Relaxed structures from a DFT study of the gas-phase reaction Hf(N(CH3)2)3Cp + HOSiH2OSiH2OH → Hf(OSiH2OSiH2OH)(N(CH3)2)3 + CpH; second reactant: a molecular model of a pair of neighbouring silanols, surface modeled: silica

They can include metastable forms and fragments. Learned potentials proposed many of the starting structures.

An intermediate (11 C, 29 H, 1 Hf, 3 N, 3 O and 2 Si atoms, singlet), relaxed in ωB97X-D3(BJ):
49
pbc="F F F"
Hf 0.824 -0.285 -0.069
C 1.097 0.986 2.735
H 1.696 0.519 3.543
H 1.785 1.569 2.105
H 0.4 1.698 3.225
N 0.393 -0.005 1.943
C -0.494 -0.801 2.765
H 0.054 -1.314 3.581
H -1.284 -0.188 3.248
H -1 -1.577 2.17
C 0.274 -3.389 -0.227
H 1.015 -4.067 0.243
H -0.461 -3.113 0.546
H -0.263 -3.976 -0.998
N 0.902 -2.21 -0.783
C 1.843 -2.536 -1.84
H 2.652 -3.204 -1.483
H 1.342 -3.043 -2.688
H 2.319 -1.622 -2.23
C 3.656 -0.518 0.793
H 4.432 -1.079 0.234
H 4.175 0.121 1.535
H 3.065 -1.258 1.362
N 2.8 0.252 -0.088
C 3.53 1.225 -0.866
H 2.842 1.784 -1.517
H 4.06 1.956 -0.221
H 4.299 0.748 -1.509
C -3.176 2.546 -0.757
H -3.271 2.982 -1.753
C -2.033 2.826 0.178
H -1.979 3.898 0.444
C -2.357 1.985 1.38
H -1.736 1.937 2.276
C -3.526 1.337 1.17
H -4.029 0.669 1.875
C -4.038 1.689 -0.17
H -4.965 1.306 -0.601
O 0.316 1.069 -1.481
H -1.054 2.57 -0.266
Si -0.461 1.01 -2.89
H 0.429 0.549 -3.987
H -1.046 2.33 -3.236
O -1.712 -0.069 -2.792
Si -2.231 -1.094 -1.648
H -3.698 -0.982 -1.498
H -1.83 -2.476 -1.959
O -1.541 -0.712 -0.167
H -2.009 -0.044 0.371

The reactants' complex (11 C, 29 H, 1 Hf, 3 N, 3 O and 2 Si atoms, singlet), relaxed in ωB97X-D3(BJ):
49
pbc="F F F"
Hf -0.181 -0.425 0.276
C 2.966 -0.294 1.014
H 3.751 -1.021 0.725
H 2.989 0.521 0.278
H 3.265 0.124 1.998
N 1.664 -0.922 1.059
C 1.687 -2.083 1.932
H 0.709 -2.59 1.941
H 1.938 -1.811 2.978
H 2.434 -2.83 1.6
C 0.589 -0.149 -2.566
H 1.537 -0.189 -2.002
H 0.297 -1.178 -2.819
H 0.789 0.408 -3.499
N -0.456 0.514 -1.77
C -1.736 0.395 -2.462
H -2.01 -0.664 -2.599
H -2.528 0.892 -1.886
H -1.694 0.871 -3.46
C -1.744 -3.02 -0.789
H -1.79 -3.993 -0.257
H -1.863 -3.246 -1.869
H -2.621 -2.434 -0.486
N -0.504 -2.321 -0.522
C 0.608 -3.141 -0.977
H 0.53 -3.378 -2.058
H 0.639 -4.112 -0.441
H 1.568 -2.634 -0.811
C -2.11 1.071 1.081
H -2.385 1.954 0.507
C -1.152 1.026 2.123
H -0.546 1.862 2.474
C -1.09 -0.305 2.604
H -0.437 -0.667 3.398
C -2.007 -1.086 1.854
H -2.187 -2.153 1.975
C -2.639 -0.231 0.915
H -3.402 -0.519 0.192
O 0.867 1.527 -0.086
H 1.302 2.074 0.589
Si 0.069 2.361 -1.386
H -1.368 2.727 -1.259
H 0.724 2.484 -2.714
O 0.651 3.902 -0.826
Si 0.608 4.588 0.624
H 1.248 5.927 0.601
H -0.772 4.65 1.17
O 1.448 3.623 1.714
H 2.347 3.893 1.923
